Relaxed structures: In0.625Al0.375As0.75Sb0.25/In0.5625Al0.4375As0.75Sb0.25 on GaSb(001)

Each layer is strained to the substrate's lattice, and an alloy is one quasirandom cell.

A superlattice of the two layers (18 Al, 36 As, 30 In and 12 Sb atoms), relaxed in r2SCAN:
96
Lattice="8.6394 0 0 0 8.6394 0 0 0 35.5955" pbc="T T T"
In 0.031 8.635 0.701
In 8.623 4.359 0.756
In 4.253 0.019 0.865
In 4.346 4.325 0.963
As 2.115 4.309 2.297
As 2.105 0.023 2.365
As 6.531 4.422 2.412
Sb 6.507 8.552 2.479
In 2.147 6.434 3.822
In 2.139 2.217 3.864
Al 6.491 6.341 3.94
In 6.493 2.287 3.958
As 4.394 6.342 5.296
As 8.563 6.334 5.289
As 0.03 2.286 5.427
As 4.286 2.283 5.423
In 0.038 8.592 6.67
In 4.273 8.596 6.735
Al 0.001 4.351 6.771
Al 4.322 4.351 6.801
As 2.132 4.434 8.068
As 6.517 4.33 8.16
As 2.121 8.534 8.245
Sb 6.512 0.009 8.367
Al 2.051 6.425 9.546
In 2.08 2.222 9.571
Al 6.595 2.326 9.663
Al 6.591 6.332 9.655
As 0.031 6.417 11.003
Sb 4.288 6.422 10.991
Sb 4.402 2.21 11.125
As 8.571 2.22 11.122
In 0.026 8.602 12.536
In 8.621 4.36 12.687
In 4.249 8.588 12.71
In 4.331 4.37 12.833
As 2.128 4.323 14.209
As 2.097 8.623 14.199
As 6.499 4.434 14.314
Sb 6.508 8.522 14.315
In 2.152 2.171 15.697
In 2.153 6.45 15.732
In 6.47 2.252 15.794
Al 6.475 6.359 15.84
As 0.025 2.267 17.233
As 8.556 6.339 17.172
As 4.39 6.438 17.235
As 4.279 2.171 17.29
In 0.03 8.608 18.536
Al 4.255 8.616 18.525
Al 4.317 4.314 18.611
Al 8.637 4.318 18.591
As 6.501 4.24 19.934
As 2.142 4.354 19.862
As 2.247 8.592 19.944
Sb 6.379 0.059 20.092
In 2.129 2.182 21.368
Al 6.555 2.303 21.473
In 2.127 6.443 21.488
In 6.534 6.335 21.567
As 8.582 2.18 22.853
Sb 4.396 2.287 23.003
As 0.029 6.474 23.086
Sb 4.306 6.375 23.223
In 8.622 0.093 24.495
In 0.006 4.24 24.505
In 4.331 0.086 24.697
Al 4.313 4.247 24.737
As 2.21 4.174 26.009
As 6.427 4.189 26.023
As 2.101 0.129 26.114
As 6.537 0.125 26.136
In 2.106 6.427 27.411
In 6.543 6.444 27.432
Al 2.156 2.201 27.487
Al 6.48 2.192 27.501
As 0.007 2.297 28.761
As 4.305 2.187 28.863
As 0.009 6.347 28.968
Sb 4.321 6.479 29.09
In 0.065 0.06 30.192
Al 8.633 4.253 30.287
Al 4.229 0.185 30.352
Al 4.336 4.159 30.409
As 2.12 4.258 31.602
As 2.197 0.064 31.725
As 6.537 4.176 31.709
Sb 6.442 0.129 31.805
In 2.103 6.437 33.109
In 6.556 6.365 33.226
In 2.066 2.211 33.263
Al 6.616 2.284 33.312
Sb 4.414 2.217 34.784
As 8.565 2.203 34.807
Sb 4.288 6.446 34.811
As 0.045 6.47 34.761
